Relaxed structures: Fd-3m CoAl2O4(100) on I-42d ZnGeAs2(100)

2 cells of CoAl2O4(100) on 1 of ZnGeAs2(100), with [011] along [010]; the film is strained by −0.9% and −2.1% in the plane and +1.7% along its normal. The learned potential PET-MAD placed the film on the substrate, for up to three pairs of terminations. DFT then relaxed up to 6 Å on each side of the interface, with the rest of the substrate held and the rest of the film rigid, and the same atoms of each slab alone.

The interface (36 Al, 32 As, 18 Co, 16 Ge, 72 O and 16 Zn atoms), relaxed in r2SCAN+rVV10:
190
Lattice="5.655 0 0 0 11.166 0 0 0 56" pbc="T T F"
Ge 5.215 6.124 7.002
Zn 0.009 0.007 8.507
As 1.708 1.556 8.646
As 4.008 9.549 8.805
As 4.843 4.76 8.918
As 0.979 6.553 8.965
Ge 2.759 0.016 10.224
Zn 0.159 2.689 10.183
Zn 2.913 5.554 10.27
Ge 5.576 8.371 10.305
As 4.245 1.413 11.636
As 1.444 4.167 11.678
As 4.203 6.988 11.748
As 1.402 9.747 11.688
Zn 0 0 13.094
Ge 2.828 2.792 13.094
Ge 0 5.583 13.094
Zn 2.828 8.374 13.094
As 1.417 1.396 14.508
As 4.241 4.187 14.504
As 1.41 6.979 14.508
As 4.241 9.77 14.512
Ge 2.828 0 15.922
Zn 0 2.792 15.922
Zn 2.828 5.583 15.922
Ge 0 8.374 15.922
As 4.238 1.396 17.335
As 1.414 4.187 17.339
As 4.245 6.979 17.335
As 1.414 9.77 17.332
Zn 0 0 18.749
Ge 2.828 2.792 18.749
Ge 0 5.583 18.749
Zn 2.828 8.374 18.749
As 1.417 1.396 20.163
As 4.241 4.187 20.16
As 1.41 6.979 20.163
As 4.241 9.77 20.167
Ge 2.828 0 21.577
Zn 0 2.792 21.577
Zn 2.828 5.583 21.577
Ge 0 8.374 21.577
As 4.238 1.396 22.991
As 1.414 4.187 22.994
As 4.245 6.979 22.991
As 1.414 9.77 22.987
Zn 0.019 0.011 24.424
Ge 2.835 2.8 24.392
Ge 5.643 5.571 24.423
Zn 2.807 8.364 24.361
As 1.487 1.394 25.829
As 4.235 4.154 25.85
As 1.394 7.017 25.783
As 4.264 9.685 25.752
Zn 2.777 5.632 27.17
Ge 2.889 11.061 27.157
Zn 0.113 2.824 27.251
Ge 5.642 8.36 27.254
As 1.119 10.159 28.529
As 4.335 1.216 28.686
As 1.209 4.528 28.712
As 4.283 6.828 28.696
Ge 2.764 2.877 29.334
Zn 2.722 8.534 29.479
O 4.309 9.604 30.111
Al 0.034 2.978 30.238
O 4.126 3.823 30.18
O 1.487 1.868 30.303
O 1.324 7.395 30.332
Al 5.535 8.397 30.348
Co 4.338 0.089 31.02
Co 4.314 5.606 31.025
O 0.247 3.145 32.04
Al 1.55 7.282 32.136
O 0.222 8.733 32.111
Al 1.574 1.704 32.172
O 2.673 8.72 32.191
O 0.248 0.3 32.291
O 2.801 0.284 32.318
O 2.671 3.135 32.29
O 0.208 5.849 32.312
O 2.79 5.862 32.3
Al 1.514 4.475 32.42
Al 1.513 10.053 32.418
Co 4.313 3.16 33.202
Co 4.262 8.748 33.212
O 1.482 1.574 34.12
O 1.488 7.16 34.1
O 1.476 4.701 34.226
O 1.484 10.276 34.221
Al 0.065 0.368 34.273
Al 2.922 0.367 34.286
Al 2.917 5.949 34.286
Al 0.059 5.953 34.269
O 4.325 1.624 34.404
O 4.319 4.687 34.419
O 4.317 7.208 34.405
O 4.323 10.273 34.419
Co 1.496 3.099 35.326
Co 1.494 8.673 35.323
O 3.056 0.368 36.191
O 5.588 0.369 36.191
O 3.056 5.951 36.191
O 5.588 5.952 36.191
Al 4.322 1.764 36.336
Al 4.322 4.556 36.334
Al 4.322 7.347 36.336
Al 4.322 10.139 36.334
O 3.057 3.16 36.479
O 5.587 3.16 36.479
O 3.057 8.743 36.479
O 5.587 8.743 36.479
Co 1.494 0.369 37.34
Co 1.494 5.952 37.34
O 4.323 1.893 38.25
O 4.322 4.428 38.25
O 4.323 7.476 38.25
O 4.322 10.011 38.25
Al 0.081 3.161 38.387
Al 2.909 3.161 38.387
Al 0.081 8.744 38.387
Al 2.909 8.744 38.387
O 1.495 1.893 38.524
O 1.494 4.428 38.523
O 1.495 7.476 38.524
O 1.494 10.011 38.523
Co 4.322 0.368 39.434
Co 4.322 5.952 39.434
O 0.229 3.16 40.295
O 2.76 3.16 40.295
O 0.229 8.743 40.295
O 2.76 8.743 40.295
Al 1.495 1.764 40.438
Al 1.494 4.555 40.44
Al 1.495 7.347 40.438
Al 1.494 10.138 40.44
O 0.23 0.369 40.583
O 2.76 0.368 40.583
O 0.23 5.952 40.583
O 2.76 5.951 40.583
Co 4.322 3.16 41.444
Co 4.322 8.743 41.444
O 1.494 1.637 42.354
O 1.495 4.684 42.354
O 1.494 7.219 42.354
O 1.495 10.267 42.354
Al 0.081 0.369 42.491
Al 2.908 0.369 42.491
Al 0.081 5.952 42.491
Al 2.908 5.952 42.491
O 4.322 1.636 42.627
O 4.323 4.685 42.628
O 4.322 7.219 42.627
O 4.323 10.268 42.628
Co 1.425 3.162 43.524
Co 1.425 8.744 43.524
O 3.047 0.377 44.399
O 5.591 0.368 44.414
O 3.047 5.96 44.399
O 5.591 5.951 44.414
Al 4.345 1.752 44.55
Al 4.305 4.542 44.529
Al 4.345 7.335 44.55
Al 4.305 10.125 44.529
O 3.034 3.089 44.604
O 3.034 8.672 44.604
O 5.564 3.152 44.715
O 5.564 8.735 44.715
Co 1.494 0.555 45.541
Co 1.494 6.138 45.541
Al 2.829 3.113 46.418
O 4.191 4.421 46.367
Al 2.829 8.696 46.418
O 4.191 10.004 46.367
O 4.271 1.926 46.648
O 1.589 4.477 46.636
O 4.271 7.509 46.648
O 1.589 10.06 46.636
O 1.404 2.031 46.816
Al 5.651 3.284 46.763
O 1.404 7.614 46.816
Al 5.651 8.867 46.763
Co 4.174 0.197 47.82
Co 4.174 5.78 47.82
Al 1.411 5.136 48.302
Al 1.411 10.719 48.302
O 5.553 4.368 48.456
O 5.553 9.951 48.456
O 2.75 0.207 49.015
O 2.75 5.79 49.015

The strained slab of Fd-3m CoAl2O4(100) alone (36 Al, 18 Co and 72 O atoms), relaxed in r2SCAN+rVV10:
126
Lattice="5.655 0 0 0 11.166 0 0 0 33.6" pbc="T T F"
O 4.49 4.389 7.237
O 4.49 9.972 7.237
O 0.355 1.532 7.744
O 0.355 7.115 7.743
Al 5.193 3.026 7.886
Al 5.193 8.609 7.885
Co 4.539 0.243 8.388
Co 4.539 5.826 8.388
Al 1.401 1.652 9.446
O 2.615 3.053 9.387
Al 1.401 7.236 9.445
O 2.616 8.635 9.386
O 2.76 0.287 9.588
O 0.179 3.22 9.556
O 2.76 5.87 9.588
O 0.179 8.803 9.556
O 0.233 0.229 9.843
Al 1.545 4.453 9.807
O 0.232 5.812 9.843
Al 1.545 10.036 9.807
Co 4.143 3.152 10.606
Co 4.143 8.735 10.606
O 1.509 1.579 11.495
O 1.509 7.162 11.495
O 1.562 4.665 11.617
O 1.562 10.248 11.617
Al 0.093 0.344 11.683
Al 2.931 0.377 11.651
Al 0.093 5.927 11.683
Al 2.931 5.96 11.651
O 4.326 1.621 11.79
O 4.322 4.674 11.809
O 4.326 7.204 11.79
O 4.322 10.257 11.809
Co 1.5 3.072 12.722
Co 1.5 8.655 12.722
O 3.058 0.359 13.582
O 5.59 0.359 13.582
O 3.058 5.942 13.582
O 5.59 5.942 13.582
Al 4.324 1.754 13.727
Al 4.324 4.547 13.725
Al 4.324 7.337 13.727
Al 4.324 10.13 13.725
O 3.059 3.151 13.87
O 5.59 3.151 13.87
O 3.059 8.734 13.87
O 5.59 8.734 13.87
Co 1.497 0.359 14.732
Co 1.497 5.942 14.732
O 4.325 1.883 15.642
O 4.324 4.419 15.642
O 4.325 7.466 15.642
O 4.324 10.002 15.642
Al 0.083 3.151 15.778
Al 2.911 3.151 15.778
Al 0.083 8.734 15.778
Al 2.911 8.734 15.778
O 1.498 1.884 15.915
O 1.497 4.418 15.915
O 1.498 7.467 15.915
O 1.497 10.001 15.915
Co 4.324 0.359 16.825
Co 4.324 5.942 16.825
O 0.231 3.151 17.686
O 2.763 3.151 17.686
O 0.231 8.733 17.686
O 2.763 8.734 17.686
Al 1.497 1.755 17.829
Al 1.497 4.546 17.831
Al 1.497 7.338 17.829
Al 1.497 10.129 17.831
O 0.232 0.359 17.974
O 2.762 0.359 17.975
O 0.232 5.942 17.974
O 2.762 5.942 17.975
Co 4.324 3.151 18.836
Co 4.324 8.734 18.836
O 1.497 1.627 19.746
O 1.498 4.675 19.746
O 1.497 7.21 19.746
O 1.498 10.258 19.746
Al 0.083 0.36 19.882
Al 2.91 0.36 19.882
Al 0.083 5.943 19.882
Al 2.91 5.943 19.882
O 4.324 1.627 20.019
O 4.325 4.676 20.019
O 4.324 7.21 20.019
O 4.325 10.258 20.019
Co 1.428 3.152 20.915
Co 1.428 8.735 20.915
O 3.049 0.368 21.79
O 5.593 0.359 21.805
O 5.593 5.942 21.805
O 3.049 5.951 21.79
Al 4.347 1.742 21.941
Al 4.308 4.533 21.92
Al 4.347 7.325 21.941
Al 4.308 10.116 21.92
O 3.037 3.08 21.995
O 3.037 8.663 21.995
O 5.566 3.142 22.107
O 5.566 8.725 22.107
Co 1.497 0.545 22.933
Co 1.497 6.128 22.933
Al 2.832 3.104 23.81
O 4.194 4.412 23.758
Al 2.832 8.687 23.81
O 4.194 9.995 23.758
O 4.273 1.917 24.04
O 1.591 4.468 24.027
O 4.273 7.5 24.04
O 1.591 10.05 24.027
O 1.406 2.022 24.207
Al 5.653 3.274 24.155
O 1.406 7.605 24.207
Al 5.653 8.857 24.155
Co 4.176 0.188 25.212
Co 4.176 5.771 25.212
Al 1.413 5.126 25.694
Al 1.413 10.709 25.694
O 5.555 4.359 25.847
O 5.555 9.942 25.847
O 2.752 0.198 26.406
O 2.752 5.781 26.406

The interface (36 Al, 32 As, 18 Co, 16 Ge, 72 O and 16 Zn atoms), relaxed in r2SCAN+rVV10:
190
Lattice="5.655 0 0 0 11.166 0 0 0 56" pbc="T T F"
Ge 5.215 6.124 6.782
Zn 0.009 0.007 8.287
As 1.708 1.556 8.427
As 4.008 9.549 8.585
As 4.843 4.76 8.698
As 0.979 6.553 8.745
Ge 2.759 0.016 10.005
Zn 0.159 2.689 9.964
Zn 2.913 5.554 10.05
Ge 5.576 8.371 10.085
As 4.245 1.413 11.417
As 1.444 4.167 11.458
As 4.203 6.988 11.528
As 1.402 9.747 11.468
Zn 0 0 12.875
Ge 2.828 2.792 12.875
Ge 0 5.583 12.875
Zn 2.828 8.374 12.875
As 1.417 1.396 14.288
As 4.241 4.187 14.285
As 1.41 6.979 14.288
As 4.241 9.77 14.292
Ge 2.828 0 15.702
Zn 0 2.792 15.702
Zn 2.828 5.583 15.702
Ge 0 8.374 15.702
As 4.238 1.396 17.116
As 1.414 4.187 17.12
As 4.245 6.979 17.116
As 1.414 9.77 17.112
Zn 0 0 18.53
Ge 2.828 2.792 18.53
Ge 0 5.583 18.53
Zn 2.828 8.374 18.53
As 1.417 1.396 19.944
As 4.241 4.187 19.94
As 1.41 6.979 19.944
As 4.241 9.77 19.947
Ge 2.828 0 21.357
Zn 0 2.792 21.357
Zn 2.828 5.583 21.357
Ge 0 8.374 21.357
As 4.238 1.396 22.771
As 1.414 4.187 22.775
As 4.245 6.979 22.771
As 1.414 9.77 22.767
Zn 0.005 0.008 24.18
Ge 2.83 2.803 24.17
Ge 5.651 5.589 24.215
Zn 2.788 8.326 24.162
As 4.236 9.711 25.518
As 1.417 1.43 25.576
As 4.206 4.192 25.62
As 1.39 7.012 25.651
Ge 2.829 11.111 26.88
Zn 5.625 2.789 27.032
Zn 2.809 5.618 27.07
Ge 5.613 8.437 27.059
As 4.25 1.234 28.307
As 1.524 4.03 28.405
As 1.309 10.017 28.399
As 4.37 6.878 28.454
Zn 2.63 8.221 29.188
Ge 2.793 2.451 29.754
O 0.661 4.573 30.016
O 1.133 1.614 30.233
Al 5.54 0.362 30.25
Al 0.118 6.197 30.344
O 1.277 7.463 30.355
O 4.761 9.982 30.629
Co 0.74 8.993 31.313
Co 0.925 3.2 31.407
O 4.97 6.111 32.005
O 5.101 0.716 32.133
O 2.666 0.498 32.319
Al 3.875 10.288 32.29
O 2.571 6.096 32.41
O 2.517 8.926 32.449
Al 3.738 1.93 32.495
O 4.975 3.394 32.545
Al 3.709 4.744 32.573
Al 3.693 7.486 32.578
O 2.45 3.354 32.655
O 5.05 8.758 32.693
Co 1.034 0.556 33.319
Co 0.913 6.148 33.377
O 3.793 10.169 34.323
O 3.781 2.095 34.383
O 3.791 4.595 34.412
O 3.718 7.664 34.417
Al 2.337 3.334 34.525
Al 5.192 3.333 34.502
Al 5.18 8.922 34.516
Al 2.34 8.97 34.459
O 0.934 2.072 34.618
O 0.925 4.622 34.621
O 0.938 7.655 34.628
O 0.941 10.206 34.602
Co 3.765 0.519 35.52
Co 3.758 6.134 35.579
O 2.202 3.349 36.406
O 5.326 3.349 36.406
O 2.202 8.932 36.406
O 5.326 8.932 36.406
Al 0.936 4.745 36.549
Al 0.936 10.328 36.549
Al 0.937 1.954 36.551
Al 0.937 7.537 36.551
O 2.201 0.557 36.694
O 5.326 0.557 36.694
O 2.201 6.14 36.694
O 5.326 6.141 36.694
Co 3.764 3.349 37.555
Co 3.764 8.932 37.555
O 0.936 1.825 38.465
O 0.937 4.872 38.466
O 0.936 7.408 38.465
O 0.937 10.456 38.466
Al 2.35 0.557 38.602
Al 5.178 0.557 38.602
Al 2.35 6.14 38.602
Al 5.178 6.14 38.602
O 3.763 1.824 38.739
O 3.764 4.873 38.739
O 3.763 7.407 38.739
O 3.764 10.456 38.739
Co 0.936 3.349 39.649
Co 0.936 8.932 39.649
O 2.498 0.557 40.51
O 5.03 0.558 40.51
O 2.498 6.14 40.51
O 5.03 6.141 40.51
Al 3.764 1.953 40.653
Al 3.764 4.745 40.655
Al 3.764 7.536 40.653
Al 3.764 10.328 40.655
O 2.499 3.349 40.798
O 5.029 3.349 40.798
O 2.499 8.932 40.798
O 5.029 8.932 40.798
Co 0.936 0.557 41.66
Co 0.936 6.14 41.66
O 3.764 2.081 42.57
O 3.763 4.616 42.569
O 3.764 7.664 42.57
O 3.763 10.199 42.569
Al 2.35 3.348 42.706
Al 5.177 3.348 42.706
Al 2.35 8.931 42.706
Al 5.177 8.931 42.706
O 0.937 2.081 42.843
O 0.936 4.616 42.843
O 0.937 7.664 42.843
O 0.936 10.199 42.843
Co 3.833 0.556 43.74
Co 3.833 6.139 43.74
O 2.212 3.34 44.614
O 5.323 3.349 44.629
O 2.212 8.923 44.614
O 5.323 8.932 44.629
Al 0.953 4.757 44.744
Al 0.953 10.34 44.744
O 2.224 0.627 44.818
Al 0.913 1.966 44.767
O 2.224 6.21 44.818
Al 0.913 7.549 44.767
O 5.349 0.565 44.931
O 5.349 6.148 44.931
Co 3.764 3.164 45.757
Co 3.764 8.746 45.757
Al 2.43 0.605 46.632
O 1.067 4.88 46.582
Al 2.43 6.188 46.632
O 1.067 10.463 46.582
O 0.988 1.793 46.86
O 3.671 4.824 46.851
O 0.988 7.376 46.86
O 3.671 10.407 46.851
Al 5.263 0.435 46.977
O 3.855 1.685 47.028
Al 5.263 6.019 46.977
O 3.855 7.268 47.028
Co 1.087 3.522 48.035
Co 1.087 9.105 48.035
Al 3.849 4.171 48.519
Al 3.849 9.754 48.519
O 5.362 4.938 48.671
O 5.362 10.521 48.671
O 2.51 3.512 49.229
O 2.51 9.095 49.229

The strained slab of Fd-3m CoAl2O4(100) alone (36 Al, 18 Co and 72 O atoms), relaxed in r2SCAN+rVV10:
126
Lattice="5.655 0 0 0 11.166 0 0 0 33.6" pbc="T T F"
O 0.43 1.804 7.211
O 1.226 7.626 7.297
O 1.847 4.525 7.412
O 4.712 10.064 7.817
Al 5.513 0.406 7.861
Al 1.58 6.096 7.862
Co 0.965 3.173 8.36
Co 0.668 8.906 8.426
O 2.641 0.515 9.448
O 4.88 6.092 9.439
O 2.447 6.146 9.483
Al 3.805 10.242 9.518
O 5.065 0.618 9.604
O 4.978 3.324 9.722
Al 3.706 4.7 9.698
O 2.486 8.889 9.685
Al 3.739 1.897 9.836
O 2.471 3.284 9.808
Al 3.728 7.472 9.815
O 5.032 8.794 9.896
Co 1.099 0.56 10.619
Co 0.782 6.151 10.641
O 3.74 4.594 11.575
O 3.695 7.651 11.641
O 3.743 10.158 11.55
O 3.759 2.096 11.659
Al 2.318 3.345 11.718
Al 5.179 3.344 11.696
Al 2.313 8.946 11.676
Al 5.155 8.933 11.735
O 0.926 2.084 11.848
O 0.913 4.618 11.834
O 0.924 10.199 11.837
O 0.914 7.659 11.857
Co 3.755 0.495 12.762
Co 3.749 6.105 12.79
O 2.192 3.354 13.627
O 5.315 3.353 13.627
O 2.192 8.937 13.627
O 5.315 8.936 13.627
Al 0.926 1.958 13.772
Al 0.926 4.749 13.771
Al 0.926 7.541 13.772
Al 0.926 10.332 13.771
O 2.191 0.562 13.915
O 5.316 0.562 13.916
O 2.191 6.145 13.915
O 5.316 6.145 13.916
Co 3.753 3.353 14.777
Co 3.753 8.936 14.777
O 0.925 1.829 15.687
O 0.926 4.877 15.687
O 0.925 7.412 15.687
O 0.926 10.46 15.687
Al 2.339 0.561 15.823
Al 5.167 0.561 15.824
Al 2.339 6.144 15.823
Al 5.167 6.144 15.824
O 3.753 1.829 15.96
O 3.753 4.877 15.96
O 3.753 7.412 15.96
O 3.753 10.46 15.96
Co 0.926 3.353 16.871
Co 0.926 8.936 16.871
O 2.487 0.562 17.731
O 5.019 0.562 17.732
O 2.487 6.145 17.731
O 5.019 6.145 17.732
Al 3.753 1.958 17.875
Al 3.753 4.75 17.877
Al 3.753 7.54 17.875
Al 3.753 10.333 17.877
O 2.488 3.353 18.02
O 5.018 3.353 18.02
O 2.488 8.937 18.02
O 5.018 8.936 18.02
Co 0.926 0.562 18.881
Co 0.926 6.145 18.881
O 3.753 2.086 19.791
O 3.753 4.621 19.791
O 3.753 7.668 19.791
O 3.753 10.204 19.791
Al 2.34 3.353 19.928
Al 5.167 3.353 19.927
Al 2.34 8.936 19.928
Al 5.167 8.936 19.927
O 0.926 2.086 20.064
O 0.925 4.62 20.064
O 0.926 7.669 20.064
O 0.925 10.203 20.064
Co 3.822 0.56 20.961
Co 3.822 6.143 20.961
O 2.201 3.344 21.836
O 2.201 8.927 21.836
O 5.312 3.353 21.85
O 5.312 8.937 21.85
O 2.213 0.632 22.04
Al 0.902 1.971 21.988
Al 0.942 4.762 21.965
O 2.213 6.215 22.04
Al 0.902 7.554 21.988
Al 0.942 10.345 21.965
O 5.339 0.569 22.153
O 5.339 6.152 22.153
Co 3.754 3.168 22.978
Co 3.754 8.751 22.978
O 1.057 4.885 23.804
O 1.057 10.468 23.804
Al 2.419 0.609 23.854
Al 2.419 6.192 23.854
O 0.977 1.798 24.082
O 3.66 4.828 24.072
O 0.977 7.38 24.082
O 3.66 10.411 24.072
Al 5.252 0.44 24.198
O 3.845 1.69 24.249
Al 5.252 6.023 24.198
O 3.845 7.273 24.249
Co 1.076 3.527 25.257
Co 1.076 9.11 25.257
Al 3.838 4.176 25.74
Al 3.838 9.759 25.74
O 5.351 4.942 25.892
O 5.351 10.525 25.892
O 2.499 3.517 26.45
O 2.499 9.1 26.45

The interface (36 Al, 32 As, 18 Co, 16 Ge, 72 O and 16 Zn atoms), relaxed in r2SCAN+rVV10:
190
Lattice="5.655 0 0 0 11.166 0 0 0 56" pbc="T T F"
As 1.062 0.611 6.893
As 4.942 9.987 6.996
Ge 2.905 10.941 8.39
Zn 0.352 2.243 8.55
Ge 0.466 8.264 8.466
Zn 2.192 6.415 8.744
As 1.391 4.216 9.676
As 4.322 7.1 9.73
As 4.122 1.42 9.753
As 1.526 9.775 10.023
Zn 5.608 0.058 11.192
Ge 2.806 2.842 11.193
Ge 5.593 5.573 11.159
Zn 2.9 8.329 11.285
As 1.417 1.396 12.625
As 4.241 4.187 12.621
As 1.41 6.979 12.625
As 4.241 9.77 12.628
Ge 2.828 0 14.038
Zn 0 2.792 14.038
Zn 2.828 5.583 14.038
Ge 0 8.374 14.038
As 1.414 9.77 15.448
As 4.238 1.396 15.452
As 1.414 4.187 15.456
As 4.245 6.979 15.452
Zn 0 0 16.866
Ge 2.828 2.792 16.866
Ge 0 5.583 16.866
Zn 2.828 8.374 16.866
As 1.417 1.396 18.28
As 4.241 4.187 18.276
As 1.41 6.979 18.28
As 4.241 9.77 18.283
Ge 2.828 0 19.693
Zn 0 2.792 19.693
Zn 2.828 5.583 19.693
Ge 0 8.374 19.693
As 4.238 1.396 21.107
As 1.414 4.187 21.111
As 4.245 6.979 21.107
As 1.414 9.77 21.104
Zn 0 0 22.521
Ge 2.828 2.792 22.521
Ge 0 5.583 22.521
Zn 2.828 8.374 22.521
As 1.397 1.426 23.93
As 1.483 6.918 23.938
As 4.262 9.713 23.859
As 4.273 4.169 23.974
Ge 2.833 11.105 25.21
Ge 0.07 8.377 25.27
Zn 0.037 2.811 25.491
Zn 2.796 5.444 25.471
As 1.189 10.029 26.647
As 4.018 1.415 26.678
As 4.296 7.055 26.712
As 1.198 4.486 27.07
Zn 2.717 8.532 27.625
Ge 1.951 2.002 27.774
Zn 5.551 0.665 28.391
Ge 5.629 6.452 28.695
As 2.5 3.889 29.119
As 2.002 7.433 29.608
O 5.102 2.074 29.924
O 5.143 5.112 29.891
O 5.366 10.558 29.871
O 4.705 7.654 30.021
Al 0.278 3.554 30.142
Al 0.175 8.963 30.274
Co 4.772 0.703 31.171
Co 4.668 6.275 31.348
O 0.679 3.506 32.018
O 0.633 9.112 32.088
O 3.074 9.096 32.248
O 3.094 3.494 32.271
Al 1.927 7.677 32.275
O 3.172 0.701 32.407
Al 1.943 2.125 32.436
O 0.691 0.713 32.457
Al 1.925 4.855 32.457
O 0.651 6.252 32.476
O 3.155 6.252 32.513
Al 1.922 10.442 32.476
Co 4.736 3.517 33.241
Co 4.685 9.089 33.264
O 1.888 7.546 34.246
O 1.912 1.96 34.283
O 1.883 5.035 34.31
O 1.911 10.639 34.307
Al 0.486 0.718 34.39
Al 3.35 0.717 34.389
Al 0.477 6.306 34.382
Al 3.317 6.304 34.404
O 4.747 1.988 34.502
O 4.731 5.027 34.518
O 4.728 7.569 34.513
O 4.744 10.62 34.51
Co 1.912 9.057 35.439
Co 1.913 3.498 35.463
O 0.35 0.72 36.3
O 3.473 0.72 36.3
O 0.35 6.303 36.3
O 3.473 6.303 36.3
Al 4.739 2.116 36.443
Al 4.739 4.908 36.445
Al 4.739 7.699 36.443
Al 4.739 10.491 36.445
O 0.349 3.512 36.588
O 3.474 3.512 36.588
O 0.349 9.095 36.588
O 3.474 9.095 36.588
Co 1.911 0.72 37.449
Co 1.911 6.303 37.449
O 4.739 2.244 38.359
O 4.74 4.779 38.359
O 4.739 7.827 38.359
O 4.74 10.362 38.359
Al 0.498 3.511 38.496
Al 3.325 3.511 38.496
Al 0.498 9.094 38.496
Al 3.325 9.094 38.496
O 1.911 2.244 38.633
O 1.912 4.778 38.633
O 1.911 7.827 38.633
O 1.912 10.361 38.633
Co 4.739 0.72 39.543
Co 4.739 6.303 39.543
O 0.645 3.512 40.404
O 3.177 3.512 40.404
O 0.645 9.095 40.404
O 3.177 9.095 40.404
Al 1.911 2.116 40.549
Al 1.911 4.907 40.547
Al 1.911 7.699 40.549
Al 1.911 10.49 40.547
O 0.646 0.72 40.692
O 3.176 0.72 40.692
O 0.646 6.303 40.692
O 3.176 6.303 40.692
Co 4.739 3.512 41.553
Co 4.739 9.095 41.553
O 1.912 1.987 42.463
O 1.911 5.035 42.463
O 1.912 7.57 42.463
O 1.911 10.618 42.463
Al 0.498 0.719 42.6
Al 3.325 0.72 42.6
Al 0.498 6.302 42.6
Al 3.325 6.303 42.6
O 4.74 1.987 42.737
O 4.739 5.035 42.737
O 4.74 7.57 42.737
O 4.739 10.618 42.737
Co 1.842 3.51 43.634
Co 1.842 9.093 43.634
O 0.353 0.72 44.523
O 3.464 0.711 44.508
O 0.353 6.303 44.523
O 3.464 6.294 44.508
Al 4.722 2.129 44.638
Al 4.722 7.712 44.638
O 3.452 3.582 44.712
Al 4.762 4.92 44.66
O 3.452 9.165 44.712
Al 4.762 10.503 44.66
O 0.326 3.519 44.825
O 0.326 9.102 44.825
Co 1.911 0.535 45.651
Co 1.911 6.118 45.651
O 4.608 2.252 46.476
Al 3.245 3.559 46.526
O 4.608 7.835 46.476
Al 3.245 9.142 46.526
O 2.004 2.195 46.745
O 2.004 7.778 46.745
O 4.688 4.747 46.754
O 4.688 10.33 46.754
Al 0.412 3.39 46.87
O 1.82 4.639 46.922
Al 0.412 8.973 46.87
O 1.82 10.223 46.922
Co 4.589 0.894 47.929
Co 4.589 6.477 47.929
Al 1.827 1.543 48.412
Al 1.827 7.126 48.412
O 0.313 2.309 48.565
O 0.313 7.892 48.565
O 3.165 0.883 49.123
O 3.165 6.466 49.123
